Relaxed crystal structures

ZrAuAl2 (P4/mmm), relaxed in r2SCAN:
{"group": "P4/mmm", "cell": {"a": 4.182, "c": 3.976}, "sites": [["Zr", "1a", 0, 0, 0], ["Au", "1c", 0.5, 0.5, 0], ["Al", "2e", 0, 0.5, 0.5]]}

Sr3Au3Al2 (Cmcm), relaxed in r2SCAN:
{"group": "Cmcm", "cell": {"a": 4.605, "b": 11.757, "c": 15.242}, "sites": [["Sr", "4c", 0, 0.1278, 0.25], ["Sr", "8f", 0, 0.4213, 0.107], ["Au", "4c", 0, 0.8127, 0.25], ["Au", "8f", 0, 0.1282, 0.0423], ["Al", "8f", 0, 0.2846, 0.5872]]}
